Relaxed structures: TiN on AlSb(001)

The contact is strained to fit the semiconductor's face, in one or more orientations, and the learned potential PET-MAD chose the terminations. DFT then relaxed each cell, with the semiconductor's middle held.

A periodic cell with two interfaces (Al32N63Sb36Ti63), relaxed in r2SCAN:
194
Lattice="8.7402 0 0 0 8.7402 0 2.9123 -0.0059 43.5127" pbc="T T T"
Al 2.185 2.185 0.772
Al 6.555 2.185 0.772
Al 2.185 6.555 0.772
Al 6.555 6.555 0.772
Sb 2.185 0 2.318
Sb 6.555 0 2.318
Sb 2.185 4.37 2.318
Sb 6.555 4.37 2.318
Al 4.37 0 3.863
Al 8.74 0 3.863
Al 4.37 4.37 3.863
Al 8.74 4.37 3.863
Sb 4.37 2.185 5.408
Sb 8.74 2.185 5.408
Sb 4.37 6.555 5.408
Sb 8.74 6.555 5.408
Al 6.555 2.22 6.875
Al 6.555 6.517 6.876
Al 2.185 2.206 7.05
Al 2.185 6.533 7.049
Sb 6.555 -0.002 8.261
Sb 6.554 4.368 8.417
Sb 2.186 -0.001 8.636
Sb 2.184 4.369 8.744
Al 4.549 8.738 9.972
Al 8.563 8.738 9.969
Al 4.544 4.368 10.168
Al 8.564 4.368 10.168
Sb 5.114 2.088 11.567
Sb 7.996 2.086 11.565
Sb 5.114 6.647 11.567
Sb 7.996 6.649 11.565
Ti 5.086 1.47 14.493
Ti 8.026 1.469 14.486
N 3.627 2.917 14.544
N 9.486 2.917 14.543
N 3.628 5.808 14.543
N 9.486 5.809 14.542
Ti 5.086 7.256 14.492
Ti 8.026 7.257 14.486
N 3.633 8.733 14.485
N 6.558 8.733 14.457
N 9.479 8.733 14.487
N 6.557 2.922 14.556
Ti 5.086 4.363 14.647
Ti 8.027 4.363 14.65
N 6.557 5.804 14.555
Ti 2.188 1.456 14.654
Ti 2.189 4.363 14.693
Ti 2.188 7.27 14.654
Ti 6.559 8.733 16.615
N 2.186 1.44 16.692
N 5.103 1.446 16.676
N 8.011 1.446 16.675
Ti 3.657 2.889 16.695
Ti 6.557 2.874 16.668
Ti 9.456 2.886 16.693
N 2.187 4.363 16.711
N 5.107 4.363 16.696
N 8.007 4.363 16.695
Ti 3.657 5.837 16.695
Ti 9.456 5.839 16.694
Ti 6.557 5.852 16.668
N 2.187 7.285 16.692
N 5.103 7.279 16.676
N 8.011 7.279 16.675
Ti 3.672 8.733 16.657
Ti 9.438 8.732 16.657
N 3.647 2.904 18.831
N 6.557 2.904 18.824
N 9.469 2.903 18.831
N 3.647 5.821 18.831
N 6.557 5.821 18.825
N 9.469 5.822 18.831
N 3.645 8.733 18.817
N 6.559 8.733 18.813
N 9.469 8.733 18.817
Ti 5.104 1.445 18.896
Ti 8.01 1.448 18.907
Ti 2.188 1.45 18.871
Ti 2.186 4.362 18.881
Ti 5.101 4.362 18.877
Ti 8.016 4.362 18.864
Ti 2.188 7.275 18.871
Ti 5.104 7.28 18.895
Ti 8.01 7.277 18.907
N 2.186 1.45 20.975
N 5.102 1.449 20.992
N 8.014 1.447 20.986
Ti 3.645 2.901 20.986
Ti 6.559 2.906 20.982
Ti 9.468 2.907 20.988
N 2.188 4.363 20.991
N 5.099 4.362 20.986
N 8.014 4.362 20.991
Ti 3.645 5.824 20.987
Ti 6.559 5.819 20.983
Ti 9.468 5.819 20.989
N 2.186 7.276 20.975
N 5.102 7.276 20.992
N 8.014 7.278 20.985
Ti 3.643 8.733 20.991
Ti 6.555 8.733 20.988
Ti 9.474 8.733 20.991
Ti 2.185 1.443 23.073
Ti 5.099 1.449 23.095
Ti 8.018 1.447 23.064
N 3.64 2.905 23.142
N 6.56 2.902 23.143
Ti 2.187 4.362 23.104
Ti 5.103 4.363 23.091
Ti 8.013 4.362 23.117
N 3.64 5.82 23.142
N 6.561 5.822 23.143
Ti 2.185 7.281 23.073
Ti 5.099 7.275 23.095
Ti 8.018 7.277 23.064
N 9.472 2.904 23.155
N 9.472 5.821 23.155
N 3.643 8.732 23.151
N 6.56 8.732 23.151
N 9.47 8.732 23.16
N 2.185 1.447 25.297
N 5.102 1.443 25.28
N 8.016 1.446 25.299
Ti 3.628 2.891 25.28
Ti 6.576 2.889 25.282
Ti 9.47 2.874 25.313
N 2.18 4.362 25.279
N 5.101 4.362 25.264
N 8.022 4.363 25.281
Ti 3.628 5.834 25.28
Ti 6.575 5.835 25.282
Ti 9.47 5.851 25.313
N 2.185 7.279 25.297
N 5.102 7.283 25.28
N 8.016 7.279 25.299
Ti 3.616 8.732 25.307
Ti 6.589 8.733 25.311
Ti 9.469 8.733 25.358
Ti 5.1 1.465 27.329
Ti 2.193 4.362 27.317
Ti 5.099 4.362 27.283
Ti 8.011 4.362 27.316
Ti 5.1 7.26 27.329
N 3.655 2.921 27.431
N 6.547 2.921 27.433
N 3.655 5.804 27.431
N 6.547 5.804 27.433
N 3.661 8.733 27.419
N 6.542 8.733 27.419
Ti 2.205 1.464 27.481
Ti 7.998 1.464 27.488
N 9.471 2.914 27.487
N 9.471 5.81 27.487
Ti 2.205 7.261 27.481
Ti 7.998 7.261 27.488
N 9.47 8.733 27.518
Sb 2.817 1.431 30.408
Sb 7.382 1.431 30.41
Sb 2.817 7.295 30.408
Sb 7.382 7.295 30.41
Al 5.099 1.982 31.805
Al 5.099 6.744 31.805
Al 9.471 1.979 32.01
Al 9.47 6.748 32.01
Sb 5.098 4.363 33.185
Sb 9.469 4.363 33.302
Sb 5.099 8.733 33.584
Sb 9.469 8.733 33.749
Al 2.94 4.364 34.864
Al 7.257 4.364 34.863
Al 2.953 8.734 35.148
Al 7.244 8.734 35.148
Sb 2.925 2.246 36.554
Sb 7.27 2.246 36.554
Sb 2.925 6.481 36.554
Sb 7.27 6.481 36.554
Al 5.097 2.179 38.105
Al 9.467 2.179 38.105
Al 5.097 6.549 38.105
Al 9.467 6.549 38.105
Sb 5.097 -0.006 39.65
Sb 9.467 -0.006 39.65
Sb 5.097 4.364 39.65
Sb 9.467 4.364 39.65
Al 2.912 -0.006 41.195
Al 7.282 -0.006 41.195
Al 2.912 4.364 41.195
Al 7.282 4.364 41.195
Sb 2.912 2.179 42.74
Sb 7.282 2.179 42.74
Sb 2.912 6.549 42.74
Sb 7.282 6.549 42.74

A periodic cell with two interfaces (Al36N54Sb32Ti52), relaxed in r2SCAN:
174
Lattice="8.7402 0 0 0 8.7402 0 2.1852 1.455 38.9126" pbc="T T T"
Al 2.185 2.185 0.773
Al 6.555 2.185 0.773
Al 2.185 6.555 0.773
Al 6.555 6.555 0.773
Sb 2.185 4.37 2.318
Sb 6.555 4.37 2.318
Sb 2.185 8.74 2.318
Sb 6.555 8.74 2.318
Al 4.37 4.37 3.863
Al 8.74 4.37 3.863
Al 4.37 8.74 3.863
Al 8.74 8.74 3.863
Sb 4.37 2.185 5.408
Sb 8.74 2.185 5.408
Sb 4.37 6.555 5.408
Sb 8.74 6.555 5.408
Al 2.183 2.166 6.955
Al 6.557 2.166 6.955
Al 2.187 6.576 6.956
Al 6.553 6.576 6.956
Sb 2.183 4.371 8.469
Sb 6.557 4.371 8.468
Sb 2.186 8.743 8.565
Sb 6.553 8.742 8.565
Al 4.37 4.383 9.989
Al 8.74 4.364 9.997
Al 8.74 8.706 10.126
Al 4.37 8.786 10.133
Sb 8.739 2.23 11.628
Sb 4.369 6.514 11.624
Sb 4.369 2.321 11.666
Sb 8.739 6.438 11.663
Al 2.193 2.714 13.178
Al 6.545 2.714 13.178
Al 2.172 6.066 13.176
Al 6.566 6.066 13.176
N 2.187 4.391 14.143
N 6.551 4.391 14.143
N 2.012 1.513 14.532
N 6.727 1.513 14.532
N 2.362 7.269 14.524
N 6.376 7.269 14.524
Ti 8.739 1.418 14.634
Ti 4.369 4.369 14.64
Ti 8.739 4.411 14.641
Ti 4.369 7.373 14.649
Ti 2.188 8.765 15.865
Ti 6.551 8.765 15.865
Ti 2.268 2.937 15.982
Ti 6.471 2.937 15.982
N 4.369 2.984 15.973
N 8.739 2.957 15.951
N 4.369 5.833 15.952
N 8.739 5.809 15.972
Ti 2.097 5.853 15.982
Ti 6.642 5.853 15.982
N 4.369 8.745 15.957
N 8.739 8.783 15.953
N 2.186 1.472 17.436
Ti 4.369 1.483 17.351
N 6.553 1.473 17.436
Ti 8.74 1.516 17.442
N 2.19 4.395 17.445
N 6.548 4.395 17.445
N 2.176 7.319 17.437
N 6.563 7.319 17.437
Ti 8.739 7.301 17.353
Ti 4.37 4.43 17.513
Ti 8.739 4.357 17.516
Ti 4.37 7.272 17.459
Ti 2.179 2.948 18.943
Ti 6.56 2.948 18.943
Ti 2.189 5.846 18.939
Ti 6.549 5.846 18.939
N 4.369 8.772 18.927
N 8.739 8.76 18.927
N 4.369 2.941 18.951
N 8.739 2.937 18.995
N 4.369 5.85 18.995
N 8.739 5.855 18.955
Ti 2.173 8.762 18.963
Ti 6.566 8.763 18.963
N 2.191 1.479 20.43
Ti 4.37 1.477 20.424
N 6.548 1.479 20.43
Ti 8.739 1.498 20.425
N 2.188 7.311 20.444
Ti 4.37 7.301 20.43
N 6.551 7.311 20.444
N 2.176 4.4 20.463
Ti 4.368 4.414 20.49
N 6.562 4.4 20.463
Ti 8.741 4.394 20.474
Ti 8.739 7.304 20.45
Ti 2.156 2.905 21.935
N 4.369 2.946 21.943
Ti 6.583 2.905 21.935
N 8.739 2.958 21.949
Ti 2.22 8.78 21.945
N 4.369 8.755 21.94
Ti 6.519 8.779 21.945
N 8.739 8.758 21.941
Ti 2.201 5.873 21.965
N 4.369 5.854 21.961
Ti 6.537 5.873 21.965
N 8.739 5.851 21.956
N 2.184 1.484 23.422
Ti 4.369 1.503 23.448
N 6.555 1.484 23.422
Ti 8.74 1.482 23.433
N 2.184 4.412 23.46
Ti 4.37 4.398 23.506
N 6.555 4.412 23.461
Ti 8.739 4.418 23.48
N 2.179 7.292 23.468
Ti 4.369 7.289 23.459
N 6.559 7.292 23.468
Ti 8.74 7.303 23.493
Ti 2.265 2.919 24.885
Ti 6.474 2.919 24.885
N 8.739 2.952 24.927
Ti 2.125 8.781 24.865
N 4.369 8.757 24.935
Ti 6.614 8.781 24.865
N 4.369 2.953 24.96
N 4.369 5.834 24.997
N 8.74 5.873 25
N 8.74 8.758 24.958
Ti 2.175 5.859 25.09
Ti 6.564 5.859 25.09
Ti 4.37 1.491 26.319
Ti 8.739 1.489 26.31
N 2.187 4.327 26.428
N 6.552 4.327 26.428
Ti 4.369 4.385 26.436
Ti 8.74 4.397 26.358
Ti 4.37 7.306 26.361
Ti 8.739 7.317 26.434
N 2.184 7.39 26.422
N 6.556 7.39 26.423
N 2.183 1.483 26.467
N 6.556 1.482 26.467
Al 1.858 2.972 27.745
Al 6.88 2.972 27.746
Al 2.51 8.74 27.743
Al 6.23 8.74 27.744
Sb 4.369 2.596 28.903
Sb 8.74 5.629 28.873
Sb 4.37 6.069 28.871
Sb 8.74 9.097 28.901
Al 2.19 1.455 30.27
Al 6.55 1.453 30.27
Al 2.188 5.83 30.422
Al 6.552 5.829 30.422
Sb 2.171 3.613 31.95
Sb 6.569 3.612 31.95
Sb 2.2 8.041 31.952
Sb 6.541 8.04 31.952
Al 4.37 3.64 33.505
Al 8.74 3.64 33.505
Al 4.37 8.01 33.505
Al 8.74 8.01 33.505
Sb 4.37 1.455 35.05
Sb 8.74 1.455 35.05
Sb 4.37 5.825 35.05
Sb 8.74 5.825 35.05
Al 2.185 1.455 36.595
Al 6.555 1.455 36.595
Al 2.185 5.825 36.595
Al 6.555 5.825 36.595
Sb 2.185 3.64 38.14
Sb 6.555 3.64 38.14
Sb 2.185 8.01 38.14
Sb 6.555 8.01 38.14
